Relaxed surfaces of MgGa2O4 (Fd-3m)

Miller indices refer to the conventional cell with roughly a = 8.3 Å. A slab's termination, or an adsorbate's site, needn't be the most stable one. Unless it was free, the lattice is the bulk crystal's, which may come from another functional.

A (100) slab with H added as an adsorbate (16 Ga, 1 H, 8 Mg and 32 O atoms, net moment 0.5 μB), relaxed in r2SCAN with the first 29 atoms held:
57
Lattice="8.3398 0 0 0 8.3398 0 0 0 22.6598" pbc="T T F"
Mg 8.032 0.297 6.491
O 1.954 0.197 6.776
O 3.977 1.893 6.813
O 6.453 4.365 6.813
O 8.136 6.412 6.766
Ga 4.086 0.038 7.021
Ga 2.102 2.112 7.027
O 0.062 2.158 6.985
O 1.851 4.043 6.997
Ga 8.303 4.24 7.023
Ga 6.228 6.242 7.023
O 4.299 6.485 7.001
O 6.171 8.284 6.99
Mg 5.219 3.121 7.801
Mg 1.161 7.178 7.954
O 1.991 2.179 8.943
O 0.094 4.076 8.943
O 6.161 6.349 8.943
O 4.264 8.246 8.943
Ga 6.255 0 9.037
Ga 0 2.085 9.037
Ga 2.085 4.17 9.037
Ga 4.17 6.255 9.037
O 8.246 0.094 9.132
O 6.349 1.991 9.132
O 4.076 4.264 9.132
O 2.179 6.161 9.132
Mg 3.127 1.042 10.08
Mg 7.297 5.212 10.08
O 6.379 0.141 11.006
Ga 0.007 0.033 11.136
O 8.255 2.025 11.069
Ga 6.275 2.107 11.061
Ga 4.146 4.129 11.104
O 2.17 4.252 11.07
Ga 2.053 6.235 11.134
O 4.287 2.148 11.25
O 6.138 4.056 11.193
O 4.065 6.148 11.173
O 0.072 6.351 11.191
O 1.974 8.219 11.164
Mg 5.29 7.46 12.158
Mg 1.015 3.168 12.351
Ga 2.027 0.031 13.115
Ga 6.281 4.249 13.115
Ga 8.22 6.266 13.133
O 0.071 8.17 13.143
Ga 4.036 1.974 13.192
O 6.168 2.16 13.165
O 4.334 3.998 13.232
O 1.97 6.36 13.189
O 2.166 1.904 13.322
O 6.132 6.138 13.345
O 8.13 4.394 13.354
O 3.966 8.311 13.359
H 6.819 1.563 13.576
Mg 3.834 5.89 13.638

A (100) slab with H added as an adsorbate (16 Ga, 1 H, 8 Mg and 32 O atoms, net moment 1 μB), relaxed in r2SCAN with the first 29 atoms held:
57
Lattice="8.3398 0 0 0 8.3398 0 0 0 22.6598" pbc="T T F"
Mg 8.032 0.297 6.491
O 1.954 0.197 6.776
O 3.977 1.893 6.813
O 6.453 4.365 6.813
O 8.136 6.412 6.766
Ga 4.086 0.038 7.021
Ga 2.102 2.112 7.027
O 0.062 2.158 6.985
O 1.851 4.043 6.997
Ga 8.303 4.24 7.023
Ga 6.228 6.242 7.023
O 4.299 6.485 7.001
O 6.171 8.284 6.99
Mg 5.219 3.121 7.801
Mg 1.161 7.178 7.954
O 1.991 2.179 8.943
O 0.094 4.076 8.943
O 6.161 6.349 8.943
O 4.264 8.246 8.943
Ga 6.255 0 9.037
Ga 0 2.085 9.037
Ga 2.085 4.17 9.037
Ga 4.17 6.255 9.037
O 8.246 0.094 9.132
O 6.349 1.991 9.132
O 4.076 4.264 9.132
O 2.179 6.161 9.132
Mg 3.127 1.042 10.08
Mg 7.297 5.212 10.08
O 8.261 1.991 11.037
O 2.169 4.252 11.042
O 6.341 0.093 11.062
Ga 6.272 2.081 11.127
Ga 4.167 4.179 11.106
Ga 2.095 6.233 11.121
O 4.078 6.173 11.06
Ga 8.321 0.011 11.17
O 4.229 2.193 11.194
O 6.139 4.075 11.155
O 0.119 6.352 11.163
O 1.991 8.248 11.177
Mg 0.957 3.179 12.209
Mg 5.211 7.337 12.314
Ga 4.266 2.044 13.109
O 6.149 2.271 13.109
Ga 6.335 4.196 13.094
Ga 8.24 6.237 13.104
O 2.05 6.318 13.144
Ga 2.112 8.276 13.094
O 4.244 4.014 13.18
O 0.208 8.135 13.162
O 3.957 0.204 13.338
O 8.238 4.357 13.325
O 6.338 6.083 13.302
O 2.116 2.023 13.414
H 1.84 2.21 14.323
Mg 3.108 5.149 14.274

A (100) slab with H added as an adsorbate (16 Ga, 1 H, 8 Mg and 32 O atoms, net moment 0.3 μB), relaxed in r2SCAN with the first 29 atoms held:
57
Lattice="8.3398 0 0 0 8.3398 0 0 0 22.6598" pbc="T T F"
Mg 8.032 0.297 6.491
O 1.954 0.197 6.776
O 3.977 1.893 6.813
O 6.453 4.365 6.813
O 8.136 6.412 6.766
Ga 4.086 0.038 7.021
Ga 2.102 2.112 7.027
O 0.062 2.158 6.985
O 1.851 4.043 6.997
Ga 8.303 4.24 7.023
Ga 6.228 6.242 7.023
O 4.299 6.485 7.001
O 6.171 8.284 6.99
Mg 5.219 3.121 7.801
Mg 1.161 7.178 7.954
O 1.991 2.179 8.943
O 0.094 4.076 8.943
O 6.161 6.349 8.943
O 4.264 8.246 8.943
Ga 6.255 0 9.037
Ga 0 2.085 9.037
Ga 2.085 4.17 9.037
Ga 4.17 6.255 9.037
O 8.246 0.094 9.132
O 6.349 1.991 9.132
O 4.076 4.264 9.132
O 2.179 6.161 9.132
Mg 3.127 1.042 10.08
Mg 7.297 5.212 10.08
O 8.195 1.942 11.082
Ga 6.242 2.186 11.092
O 2.151 4.242 11.074
Ga 4.145 4.173 11.096
Ga 2.088 6.227 11.12
O 4.067 6.156 11.101
Ga 0.092 8.335 11.116
O 6.255 8.335 11.102
O 4.267 2.204 11.176
O 6.165 4.101 11.19
O 0.118 6.357 11.176
H 5.571 7.637 11.214
O 2.01 8.251 11.191
Mg 1.027 3.115 12.359
Ga 2.173 0.049 13.138
Ga 4.137 2.071 13.119
O 6.083 2.101 13.119
Ga 6.301 4.251 13.13
Ga 8.315 6.224 13.127
O 0.009 8.169 13.127
O 4.372 4.158 13.158
Mg 4.196 6.278 13.18
O 2.073 6.458 13.162
Mg 6.294 0.048 13.346
O 2.276 1.911 13.326
O 8.159 4.36 13.327
O 4.18 0.042 13.4
O 6.291 6.265 13.397

A (100) slab (16 Ga, 8 Mg and 32 O atoms), relaxed in HSE06+D4 with the first 29 atoms held:
56
Lattice="8.3398 0 0 0 8.3398 0 0 0 22.6598" pbc="T T F"
Mg 8.032 0.297 6.491
O 1.954 0.197 6.776
O 3.977 1.893 6.813
O 6.453 4.365 6.813
O 8.136 6.412 6.766
Ga 4.086 0.038 7.021
Ga 2.102 2.112 7.027
O 0.062 2.158 6.985
O 1.851 4.043 6.997
Ga 8.303 4.24 7.023
Ga 6.228 6.242 7.023
O 4.299 6.485 7.001
O 6.171 8.284 6.99
Mg 5.219 3.121 7.801
Mg 1.161 7.178 7.954
O 1.991 2.179 8.943
O 0.094 4.076 8.943
O 6.161 6.349 8.943
O 4.264 8.246 8.943
Ga 6.255 0 9.037
Ga 0 2.085 9.037
Ga 2.085 4.17 9.037
Ga 4.17 6.255 9.037
O 8.246 0.094 9.132
O 6.349 1.991 9.132
O 4.076 4.264 9.132
O 2.179 6.161 9.132
Mg 3.127 1.042 10.08
Mg 7.297 5.212 10.08
O 6.399 0.141 10.979
O 2.165 4.256 11.038
Ga 0.016 0.039 11.135
O 8.275 2.018 11.058
Ga 6.285 2.106 11.11
O 4.263 2.163 11.144
Ga 4.148 4.135 11.089
O 6.128 4.069 11.123
Ga 2.053 6.228 11.111
O 4.075 6.166 11.136
O 0.079 6.353 11.143
O 1.978 8.211 11.121
Mg 5.375 7.463 12.151
Mg 1.051 3.136 12.35
Ga 6.267 4.149 13.05
Ga 2.069 0.012 13.054
Ga 4.141 1.982 13.064
O 6.028 2.217 13.092
O 4.253 4.074 13.125
Ga 8.227 6.224 13.066
O 1.989 6.336 13.13
O 0.135 8.111 13.102
O 2.287 1.879 13.278
O 8.134 4.371 13.277
O 6.154 6.074 13.288
O 3.987 8.235 13.292
Mg 3.87 5.952 13.467

A (100) slab with H added as an adsorbate (16 Ga, 1 H, 8 Mg and 32 O atoms), relaxed in HSE06+D4 with the first 29 atoms held:
57
Lattice="8.3398 0 0 0 8.3398 0 0 0 22.6598" pbc="T T F"
Mg 8.032 0.297 6.491
O 1.954 0.197 6.776
O 3.977 1.893 6.813
O 6.453 4.365 6.813
O 8.136 6.412 6.766
Ga 4.086 0.038 7.021
Ga 2.102 2.112 7.027
O 0.062 2.158 6.985
O 1.851 4.043 6.997
Ga 8.303 4.24 7.023
Ga 6.228 6.242 7.023
O 4.299 6.485 7.001
O 6.171 8.284 6.99
Mg 5.219 3.121 7.801
Mg 1.161 7.178 7.954
O 1.991 2.179 8.943
O 0.094 4.076 8.943
O 6.161 6.349 8.943
O 4.264 8.246 8.943
Ga 6.255 0 9.037
Ga 0 2.085 9.037
Ga 2.085 4.17 9.037
Ga 4.17 6.255 9.037
O 8.246 0.094 9.132
O 6.349 1.991 9.132
O 4.076 4.264 9.132
O 2.179 6.161 9.132
Mg 3.127 1.042 10.08
Mg 7.297 5.212 10.08
O 6.374 0.137 10.995
O 8.251 2.023 11.045
Ga 6.275 2.103 11.042
O 2.173 4.255 11.046
Ga 0.005 0.033 11.112
Ga 4.151 4.134 11.075
O 4.07 6.148 11.127
Ga 2.056 6.24 11.108
O 1.971 8.221 11.127
O 4.292 2.158 11.199
O 6.141 4.049 11.159
O 0.08 6.357 11.15
Mg 5.27 7.446 12.141
Mg 1.011 3.169 12.305
Ga 2.037 0.043 13.066
Ga 4.031 1.984 13.115
O 6.157 2.162 13.126
Ga 6.291 4.262 13.063
Ga 8.22 6.27 13.076
O 1.977 6.369 13.134
O 0.091 8.167 13.1
O 4.342 3.987 13.178
O 3.972 0.03 13.301
O 2.169 1.921 13.26
O 8.138 4.395 13.291
O 6.176 6.14 13.283
H 6.79 1.56 13.548
Mg 3.776 5.823 13.667
